Relaxed crystal structures

AlSb2O6 (P42/mnm), relaxed in r2SCAN:
{"group": "P4_2/mnm", "cell": {"a": 4.664, "c": 9.346}, "sites": [["Al", "2a", 0, 0, 0], ["Sb", "4e", 0, 0, 0.3332], ["O", "4f", 0.2966, 0.2966, 0], ["O", "8j", 0.311, 0.311, 0.3413]]}

Zn4AlO5 (I-4), relaxed in r2SCAN:
{"group": "I-4", "cell": {"a": 7.182, "c": 4.562}, "sites": [["Al", "2a", 0, 0, 0], ["Zn", "8g", 0.2006, 0.4, 0.0002], ["O", "2c", 0, 0.5, 0.25], ["O", "8g", 0.1828, 0.9101, 0.2264]]}

Ga2AlO4 (Imma), relaxed in r2SCAN:
{"group": "Imma", "cell": {"a": 6.243, "b": 5.618, "c": 8.215}, "sites": [["Ga", "4e", 0, 0.25, 0.897], ["Al", "4b", 0, 0, 0.5], ["Ga", "4c", 0.25, 0.25, 0.25], ["O", "8h", 0, 0.4877, 0.2631], ["O", "8i", 0.2985, 0.25, 0.0128]]}

La3AlO5 (P4/mmm), relaxed in r2SCAN:
{"group": "P4/mmm", "cell": {"a": 3.716, "c": 8.991}, "sites": [["Al", "1a", 0, 0, 0], ["La", "2h", 0.5, 0.5, 0.2119], ["La", "1b", 0, 0, 0.5], ["O", "2f", 0, 0.5, 0], ["O", "2g", 0, 0, 0.2199], ["O", "1d", 0.5, 0.5, 0.5]]}

AlTi2O4 (Fd-3m), relaxed in r2SCAN:
{"group": "Fd-3m", "origin": 2, "cell": {"a": 8.315}, "sites": [["Al", "8a", 0.125, 0.125, 0.125], ["Ti", "16d", 0.5, 0.5, 0.5], ["O", "32e", 0.2477, 0.2477, 0.2477]]}

AlTi2O4 (Fd-3m), relaxed in PBEsol:
{"group": "Fd-3m", "origin": 2, "cell": {"a": 8.263}, "sites": [["Al", "8a", 0.125, 0.125, 0.125], ["Ti", "16d", 0.5, 0.5, 0.5], ["O", "32e", 0.2482, 0.2482, 0.2482]]}

Sc2AlO4 (Fd-3m), relaxed in r2SCAN:
{"group": "Fd-3m", "origin": 2, "cell": {"a": 8.546}, "sites": [["Al", "8a", 0.125, 0.125, 0.125], ["Sc", "16d", 0.5, 0.5, 0.5], ["O", "32e", 0.2459, 0.2459, 0.2459]]}

Zn15Al4O20 (I-4), relaxed in r2SCAN:
{"group": "I-4", "cell": {"a": 10.1, "c": 9.072}, "sites": [["Al", "8g", 0.2017, 0.9009, 0.2528], ["Zn", "2b", 0, 0, 0.5], ["Zn", "2c", 0, 0.5, 0.25], ["Zn", "2d", 0, 0.5, 0.75], ["Zn", "8g", 0.2879, 0.0965, 0.0009], ["Zn", "8g", 0.0982, 0.1966, 0.2485], ["Zn", "8g", 0.3998, 0.8024, 0.0026], ["O", "8g", 0.1647, 0.0412, 0.1509], ["O", "8g", 0.4422, 0.1598, 0.1298], ["O", "8g", 0.756, 0.2362, 0.1358], ["O", "8g", 0.05, 0.3479, 0.1242], ["O", "8g", 0.3535, 0.4347, 0.1303]]}

Ba3AlO4 (I4/mcm), relaxed in r2SCAN:
{"group": "I4/mcm", "cell": {"a": 7.149, "c": 11.63}, "sites": [["Ba", "4a", 0, 0, 0.25], ["Ba", "8h", 0.1724, 0.6724, 0], ["Al", "4b", 0, 0.5, 0.25], ["O", "16l", 0.1366, 0.6366, 0.6527]]}

In2AlO2 (P-3m1), relaxed in r2SCAN:
{"group": "P-3m1", "cell": {"a": 2.979, "c": 9.774}, "sites": [["Al", "1a", 0, 0, 0], ["O", "2d", "1/3", "2/3", 0.0964], ["In", "2d", "1/3", "2/3", 0.3272]]}

Al3Ti8O16 (P-4m2), relaxed in r2SCAN:
{"group": "P-4m2", "cell": {"a": 5.886, "c": 8.358}, "sites": [["Al", "1c", 0.5, 0.5, 0.5], ["Al", "2g", 0, 0.5, 0.2374], ["Ti", "4j", 0.2317, 0, 0.3866], ["Ti", "4k", 0.2388, 0.5, 0.8739], ["O", "4j", 0.2792, 0, 0.148], ["O", "4j", 0.2617, 0, 0.6339], ["O", "4k", 0.2501, 0.5, 0.6224], ["O", "4k", 0.2519, 0.5, 0.1202]]}
